Relaxed surfaces of WSi2 (P6222)

Miller indices refer to the conventional cell with roughly a = 4.6 Å, c = 6.7 Å. A slab's termination, or an adsorbate's site, needn't be the most stable one. Unless it was free, the lattice is the bulk crystal's, which may come from another functional.

A (10-11) slab (24 Si and 12 W atoms), relaxed in r2SCAN with the first 13 atoms held:
36
Lattice="4.5795 0 0 2.2898 7.7078 0 0 0 27.7655" pbc="T T F"
Si 2.29 2.405 11.369
W 3.435 4.647 11.915
Si 3.456 7.222 11.904
W 4.58 1.737 12.482
W 5.724 6.536 13.048
Si 5.746 3.96 13.059
Si 2.29 1.07 13.594
Si 3.413 3.293 14.171
Si 3.413 5.849 14.192
Si 4.58 0.364 14.77
W 1.145 2.606 15.315
Si 5.746 5.182 15.305
W 4.58 7.405 15.882
Si 1.04 2.18 7.381
Si 3.475 7.498 7.393
Si 4.578 4.598 7.938
Si 3.444 1.601 8.272
W 5.714 6.813 8.587
W 2.29 3.836 9.037
Si 3.437 6.071 9.583
W 1.133 0.943 9.745
Si 4.53 3.158 10.05
Si 5.67 5.36 10.723
Si 3.389 0.221 10.79
W 3.443 4.484 16.438
Si 3.463 1.917 16.52
Si 2.299 6.689 17.019
Si 1.102 1.187 17.534
Si 5.657 3.75 17.625
Si 4.578 5.973 18.341
W 3.438 0.515 18.669
Si 3.448 3.06 18.879
W 2.316 5.279 19.232
W 1.114 2.291 19.682
Si 3.316 7.506 19.93
Si 4.668 4.521 20.403

A (21-32) slab (48 Si and 24 W atoms), relaxed in r2SCAN with the first 27 atoms held:
72
Lattice="8.0407 0 0 -2.8243 10.9359 0 0 0 25.4461" pbc="T T F"
W -0.361 6.405 10.8
Si 5.881 8.249 10.804
Si 7.534 0.224 11.044
Si 0.931 8.656 11.234
Si -0.88 10.461 11.25
Si 0.797 2.514 11.465
W 3.26 1.801 11.71
Si 2.259 10.917 11.731
W 2.102 4.751 11.937
W 6.375 2.233 12.165
Si 4.576 4.076 12.169
Si 3.406 6.988 12.409
Si -0.373 4.484 12.599
Si 5.856 6.289 12.616
Si 4.71 9.278 12.83
Si 0.955 6.745 13.096
W -0.868 8.564 13.075
W 0.797 0.579 13.302
W 2.247 8.996 13.53
Si 0.448 10.84 13.534
Si 2.102 2.815 13.774
Si 6.363 0.312 13.964
Si 4.552 2.117 13.981
Si 3.406 5.105 14.196
W 5.869 4.392 14.44
Si -0.349 2.573 14.461
W 4.71 7.342 14.667
Si -0.653 3.992 7.399
Si 3.61 1.67 7.598
W 1.85 3.492 7.801
Si 3.231 5.608 7.901
W 0.726 6.258 8.038
W 4.947 3.831 8.166
Si 2.022 8.486 8.231
Si 6.282 6.079 8.373
Si 4.487 8.106 8.373
Si 3.404 10.866 8.73
Si -0.404 8.409 8.863
W -2.257 10.144 9.113
Si 1.906 1.434 9.268
W -0.535 2.191 9.25
W 0.969 10.579 9.414
Si 5.012 1.86 9.719
Si 0.731 4.397 9.762
Si 3.171 3.666 9.896
Si 2.105 6.709 10.042
Si 6.342 4.16 10.343
W 4.579 6.016 10.315
W 3.397 8.914 10.618
W 0.963 4.823 14.861
Si -0.852 6.649 14.969
Si -2.003 9.52 15.198
Si 2.278 7.069 15.294
Si 0.455 8.842 15.326
W 4.599 0.169 15.712
Si 2.108 0.901 15.657
Si 3.583 9.322 15.918
W 3.397 3.108 16.043
W 7.651 0.649 16.265
Si 5.842 2.514 16.42
Si 4.739 5.338 16.583
Si 0.89 2.833 16.749
Si -0.659 4.749 16.961
W 0.567 6.986 17.04
Si -1.905 7.627 17.076
Si 2.301 5.115 17.194
W -0.607 9.849 17.298
W 3.647 7.417 17.463
Si 1.781 9.198 17.833
Si 3.535 1.212 17.854
Si 5.028 9.573 18.029
Si 5.754 0.415 18.071

A (21-32) slab (48 Si and 24 W atoms), relaxed in r2SCAN with the first 27 atoms held:
72
Lattice="8.0407 0 0 -2.8243 10.9359 0 0 0 25.6442" pbc="T T F"
W 3.406 8.923 10.787
W -0.361 6.405 11.015
Si 5.881 8.249 11.019
Si 7.534 0.224 11.259
Si 0.931 8.656 11.449
Si -0.88 10.461 11.465
Si 0.797 2.514 11.68
W 3.26 1.801 11.925
Si 2.259 10.917 11.946
W 2.102 4.751 12.152
W 6.375 2.233 12.38
Si 4.576 4.076 12.384
Si 3.406 6.988 12.624
Si -0.373 4.484 12.814
Si 5.856 6.289 12.83
Si 4.71 9.278 13.045
Si 0.955 6.745 13.311
W -0.868 8.564 13.29
W 0.797 0.579 13.517
W 2.247 8.996 13.745
Si 0.448 10.84 13.749
Si 2.102 2.815 13.989
Si 6.363 0.312 14.179
Si 4.552 2.117 14.196
Si 3.406 5.105 14.411
Si -0.349 2.573 14.676
W 5.869 4.392 14.655
Si 0.979 1.037 7.515
Si -0.698 4.063 7.568
Si 3.703 1.632 7.853
W 1.769 3.375 8.011
Si 3.185 5.552 8.099
W 0.713 6.25 8.241
W 4.932 3.818 8.36
Si 2.051 8.463 8.414
Si 4.525 8.119 8.532
Si 6.247 6.104 8.564
Si 3.415 10.886 8.939
Si -0.394 8.411 9.058
W -2.235 10.18 9.274
W -0.538 2.214 9.477
W 1.002 10.576 9.594
Si 1.985 1.464 9.688
Si 5.027 1.871 9.971
Si 0.721 4.4 9.963
Si 3.181 3.689 10.105
Si 2.107 6.708 10.235
W 4.579 6.004 10.525
Si 6.339 4.174 10.559
W 4.741 7.315 14.844
W 0.963 4.808 15.077
Si -0.851 6.649 15.187
Si -2.01 9.479 15.418
Si 2.294 7.076 15.519
Si 0.46 8.831 15.526
Si 2.087 0.892 15.773
W 4.594 0.19 15.96
Si 3.577 9.352 16.129
W 3.371 3.11 16.288
W 7.717 0.621 16.403
Si 5.845 2.414 16.571
Si 0.859 2.815 16.913
Si 4.779 5.28 16.877
Si -0.754 4.766 17.136
W 0.538 6.975 17.253
Si -1.911 7.658 17.322
Si 2.336 5.172 17.406
W -0.595 9.868 17.493
W 3.638 7.438 17.65
Si 1.779 9.106 17.913
Si 3.176 1.23 17.951
Si 5 9.617 18.2

A (10-11) slab (24 Si and 12 W atoms), relaxed in r2SCAN:
36
Lattice="4.5795 0 0 2.2898 7.7078 0 0 0 28.3638" pbc="T T F"
Si 3.42 6.961 7.454
Si 4.638 4.517 7.967
Si 3.354 1.642 8.478
W 5.693 6.818 8.576
W 2.329 3.868 9.092
W 1.151 0.936 9.718
Si 3.462 6.032 9.685
Si 4.583 3.154 10.059
Si 5.673 5.38 10.732
Si 3.403 0.252 10.794
Si 2.309 2.45 11.362
W 3.448 4.663 11.924
Si 3.461 7.263 11.881
W 4.581 1.756 12.515
Si 5.752 3.968 13.049
W 5.732 6.534 13.034
Si 2.293 1.077 13.596
Si 3.409 3.297 14.175
Si 3.409 5.844 14.189
Si 4.583 0.356 14.767
W 1.153 2.607 15.33
Si 5.752 5.173 15.314
W 4.581 7.385 15.848
W 3.448 4.478 16.441
Si 3.461 1.878 16.482
Si 2.308 6.691 17.002
Si 1.113 1.182 17.57
Si 5.674 3.762 17.632
Si 4.583 5.988 18.305
W 3.441 0.498 18.646
Si 3.463 3.109 18.677
W 2.329 5.274 19.273
W 1.116 2.323 19.787
Si 3.354 7.5 19.886
Si 4.639 4.625 20.398
Si 3.421 2.192 20.911

A (10-15) slab (54 Si and 27 W atoms), relaxed in r2SCAN:
81
Lattice="4.5795 0 0 2.2898 20.9024 0 0 0 26.0339" pbc="T T F"
Si 5.62 20.762 7.453
Si 2.324 6.249 7.609
Si 3.464 12.423 7.703
W 3.344 19.797 8.047
W 4.618 5.227 8.233
Si 5.73 18.447 8.226
Si 2.264 3.913 8.447
W 5.75 11.529 8.405
Si 3.449 10.221 8.615
Si 3.385 17.271 8.606
Si 4.586 2.78 8.784
Si 1.179 9.002 9.02
W 5.736 16.088 9.221
W 2.226 1.483 9.293
Si 3.491 14.764 9.314
Si 4.503 0.365 9.589
W 3.446 7.749 9.551
Si 5.8 13.598 9.699
Si 1.215 6.57 9.862
Si 4.584 19.761 10.147
Si 3.349 5.26 10.343
W 3.472 12.23 10.345
W 2.283 18.582 10.578
W 1.13 3.996 10.808
Si 5.713 10.914 10.753
Si 4.541 17.358 10.917
Si 3.457 2.748 11.119
Si 3.493 9.738 11.11
Si 2.33 15.975 11.353
Si 1.102 1.495 11.544
W 1.175 8.456 11.604
W 4.594 14.768 11.755
W 3.429 0.229 11.951
Si 3.422 7.194 11.999
Si 2.282 13.553 12.107
Si 1.177 5.969 12.397
Si 3.456 19.865 12.404
Si 4.596 12.232 12.602
W 3.427 4.677 12.83
Si 5.67 18.609 12.795
W 2.32 11.008 13.017
Si 1.09 3.407 13.239
W 3.427 17.339 13.204
Si 4.596 9.784 13.432
Si 3.456 2.151 13.63
Si 5.756 16.047 13.637
Si 2.282 8.463 13.927
Si 3.423 14.822 14.035
W 1.139 0.885 14.083
W 4.594 7.248 14.279
W 5.754 13.56 14.43
Si 5.682 20.521 14.489
Si 2.33 6.04 14.681
Si 3.493 12.278 14.924
Si 3.457 19.268 14.915
Si 4.541 4.658 15.117
W 5.71 18.021 15.226
Si 5.713 11.102 15.281
W 2.283 3.434 15.456
W 3.472 9.786 15.689
Si 3.349 16.756 15.691
Si 4.583 2.255 15.887
Si 5.795 15.446 16.172
Si 1.22 8.418 16.336
Si 2.213 0.749 16.445
W 3.446 14.267 16.482
Si 3.491 7.252 16.719
W 6.805 20.533 16.741
W 1.156 5.928 16.813
Si 5.758 13.014 17.014
Si 4.586 19.236 17.25
Si 3.385 4.745 17.428
Si 3.449 11.796 17.419
W 1.171 10.487 17.629
Si 2.264 18.103 17.587
Si 1.15 3.569 17.807
W 4.617 16.789 17.801
W 3.344 2.219 17.987
Si 3.464 9.594 18.331
Si 2.324 15.767 18.425
Si 1.041 1.254 18.581

A (11-20) slab (60 Si and 30 W atoms), relaxed in r2SCAN:
90
Lattice="7.932 0 0 0 13.2184 0 0 0 26.1888" pbc="T T F"
Si 5.281 0.141 7.275
Si 2.651 13.077 7.275
W 0 0 7.523
Si 0.661 2.221 8.353
Si 3.394 2.17 8.417
Si 4.538 11.048 8.417
Si 7.271 10.998 8.353
Si 4.655 4.375 8.469
Si 7.393 4.371 8.452
Si 0.539 8.847 8.452
Si 3.277 8.844 8.469
W 5.999 2.198 8.608
W 1.933 11.02 8.608
W 2.044 4.3 8.672
W 5.888 8.918 8.672
Si 6.544 6.506 9.321
Si 1.388 6.712 9.321
Si 1.284 0.064 9.637
W 3.966 6.609 9.634
Si 6.648 13.155 9.637
W 3.966 0 9.696
Si 7.332 2.179 10.742
Si 0.673 4.41 10.722
Si 7.259 8.808 10.722
Si 0.6 11.04 10.742
Si 4.634 2.195 10.828
Si 3.321 4.377 10.802
W 5.97 4.392 10.802
W 1.962 8.826 10.802
Si 4.611 8.842 10.802
Si 3.298 11.023 10.828
W 2.002 2.158 10.852
W 5.93 11.06 10.852
W 0 6.609 11.89
Si 2.669 6.605 11.852
Si 5.263 6.614 11.852
W 0 0 12.007
Si 5.25 0.014 12.011
Si 2.682 13.204 12.011
Si 4.626 4.423 13.042
Si 3.306 8.796 13.042
Si 0.66 2.187 13.146
Si 3.342 2.201 13.087
W 5.964 2.204 13.113
W 1.998 4.405 13.076
Si 7.308 4.408 13.101
Si 0.624 8.81 13.101
W 5.934 8.814 13.076
W 1.968 11.014 13.113
Si 4.59 11.018 13.087
Si 7.272 11.032 13.146
Si 1.284 6.595 14.178
W 3.966 6.609 14.182
Si 6.648 6.623 14.178
W 3.966 0 14.299
Si 6.635 0.005 14.337
Si 1.297 13.214 14.337
W 5.968 4.451 15.337
W 1.964 8.767 15.337
W 2.004 2.217 15.387
Si 7.287 2.233 15.387
Si 0.668 4.414 15.361
Si 3.366 4.43 15.447
Si 4.565 8.788 15.447
Si 7.264 8.804 15.361
Si 0.645 10.986 15.387
W 5.928 11.002 15.387
Si 4.639 2.199 15.467
Si 3.293 11.019 15.467
W 0 6.609 16.492
W 0 0 16.555
Si 5.25 6.546 16.552
Si 2.682 6.673 16.552
Si 2.578 0.103 16.868
Si 5.354 13.116 16.868
W 6.01 2.309 17.517
W 1.922 10.909 17.517
W 2.033 4.411 17.581
W 5.899 8.807 17.581
Si 0.689 2.235 17.719
Si 3.427 2.238 17.736
Si 4.505 10.98 17.736
Si 7.243 10.984 17.719
Si 4.627 4.388 17.836
Si 7.36 4.439 17.772
Si 0.572 8.779 17.772
Si 3.305 8.83 17.836
W 3.966 6.609 18.666
Si 1.315 6.468 18.913
Si 6.617 6.75 18.913

A (21-31) slab (42 Si and 21 W atoms), relaxed in r2SCAN with the first 24 atoms held:
63
Lattice="8.0407 0 0 1.5201 10.2121 0 0 0 24.7701" pbc="T T F"
Si 3.464 5.834 10.551
W 7.75 7.516 10.555
W 7.895 2.988 10.799
W 4.78 3.566 11.043
Si 1.013 5.277 11.02
Si 1.147 0.751 11.304
Si 6.097 1.297 11.535
Si 2.318 3.011 11.553
Si 3.995 8.693 11.756
W 3.622 0.772 12.017
Si 8.897 9.303 12.013
W 5.287 6.456 12.261
W 2.172 7.035 12.505
Si 6.446 8.746 12.482
Si 6.579 4.22 12.766
Si 3.488 4.766 12.996
Si 7.75 6.479 13.014
Si 7.907 1.95 13.218
Si 4.768 2.56 13.475
W 1.013 4.241 13.479
W 2.679 9.925 13.723
Si 2.318 2.003 13.944
W 6.085 0.291 13.966
Si 3.971 7.689 14.228
Si 5.227 8.551 7.317
Si 2.262 8.908 7.635
W 4.881 0.457 7.868
W 6.589 6.323 8.044
Si 7.695 8.572 8.086
W 3.535 6.868 8.243
Si 7.886 4.126 8.312
Si 4.696 4.581 8.506
Si 1.051 6.26 8.472
Si 1.204 1.798 8.81
Si 6.174 2.35 8.876
W 2.284 4.057 9.154
Si 3.621 1.871 9.427
W 3.989 9.72 9.369
W 7.457 0.118 9.559
Si 5.279 7.519 9.868
Si 2.182 7.992 10.052
Si 6.469 9.762 10.113
Si 6.591 5.214 10.239
Si 8.925 8.254 14.506
Si 5.155 9.962 14.526
Si 5.303 5.415 14.698
Si 2.113 6.04 14.925
W 6.44 7.726 14.891
W 6.584 3.197 15.213
W 3.427 3.78 15.402
Si 7.735 5.454 15.437
Si 7.848 0.98 15.779
Si 4.817 1.518 16.061
Si 1.014 3.148 16.141
W 2.283 0.922 16.229
Si 2.674 8.848 16.266
W 3.988 6.623 16.558
Si 7.567 9.431 16.602
W 8.834 7.195 16.77
Si 5.058 9.019 16.9
Si 5.311 4.4 17.046
Si 2.041 5.127 17.335
Si 6.38 6.905 17.395

A (11-20) slab (30 Si and 15 W atoms), relaxed in r2SCAN with the first 18 atoms held:
45
Lattice="6.6092 0 0 0 7.932 0 0 0 25.0651" pbc="T T F"
W 0 0 10.826
Si 0 2.668 10.826
Si 0 5.264 10.826
Si 4.406 3.317 11.95
Si 2.203 4.615 11.95
Si 4.406 0.649 11.992
W 2.203 1.983 11.971
W 4.406 5.949 11.971
Si 2.203 7.283 11.992
Si 0 1.298 13.116
W 0 3.966 13.116
Si 0 6.634 13.116
Si 2.203 0.649 14.239
Si 4.406 7.283 14.239
W 4.406 1.983 14.26
Si 2.203 3.317 14.282
Si 4.406 4.615 14.282
W 2.203 5.949 14.26
Si 4.399 0.581 7.347
Si 2.211 7.351 7.347
Si 4.397 3.326 7.386
Si 2.212 4.606 7.386
W 2.279 1.999 7.566
W 4.33 5.933 7.566
Si 6.502 1.408 8.226
Si 0.107 6.524 8.226
W 0 3.966 8.561
Si 2.18 0.645 9.621
Si 4.429 7.287 9.621
W 4.426 1.976 9.724
Si 2.213 3.304 9.712
Si 4.397 4.628 9.712
W 2.183 5.956 9.724
W 0 0 15.393
Si 6.543 2.688 15.443
Si 0.066 5.244 15.443
W 2.198 1.995 16.461
W 4.411 5.937 16.461
Si 4.401 0.628 16.657
Si 4.367 3.351 16.693
Si 2.242 4.581 16.693
Si 2.208 7.303 16.657
W 0 3.966 17.547
Si 0.117 1.313 17.796
Si 6.492 6.619 17.796
